Relaxed surfaces of Tb2Ir2Mg (C2/c)

Miller indices refer to the conventional cell with roughly a = 10.2 Å, b = 5.5 Å, c = 7.8 Å, beta = 104.5°. A slab's termination, or an adsorbate's site, needn't be the most stable one. Unless it was free, the lattice is the bulk crystal's, which may come from another functional.

A (001) slab (16 Ir, 8 Mg and 16 Tb atoms), relaxed in r2SCAN:
40
Lattice="5.4333 0 0 0 10.1911 0 0 0 30.7045" pbc="T T F"
Mg 3.53 1.824 7.714
Tb 0.865 0.035 8.621
Tb 3.579 5.28 8.62
Ir 3.624 10.018 9.463
Ir 1.917 2.587 9.64
Ir 0.842 4.898 9.643
Ir 4.551 7.649 9.786
Tb 4.586 2.362 10.707
Tb 1.843 7.412 10.729
Mg 2.027 0.634 11.486
Mg 4.698 5.713 11.591
Tb 1.846 4.008 12.246
Tb 4.575 9.082 12.244
Ir 4.559 3.685 13.343
Ir 1.851 8.821 13.309
Ir 3.533 1.389 13.566
Ir 0.837 6.503 13.59
Tb 0.821 1.123 14.536
Tb 3.539 6.207 14.58
Mg 3.428 9.561 15.347
Mg 0.712 4.473 15.357
Tb 0.822 7.827 16.124
Tb 3.538 2.721 16.169
Ir 0.817 2.455 17.138
Ir 3.554 7.532 17.115
Ir 1.842 0.158 17.361
Ir 4.567 5.213 17.395
Tb 1.858 4.952 18.461
Tb 4.563 10.027 18.459
Mg 1.981 8.321 19.114
Mg 4.744 3.21 19.219
Tb 1.869 1.481 19.997
Tb 4.56 6.622 19.975
Ir 1.834 6.385 20.918
Ir 4.634 1.257 21.064
Ir 3.558 9.136 21.061
Ir 0.907 4.017 21.242
Tb 3.581 3.809 22.083
Tb 0.862 8.754 22.084
Mg 0.813 2.019 22.99
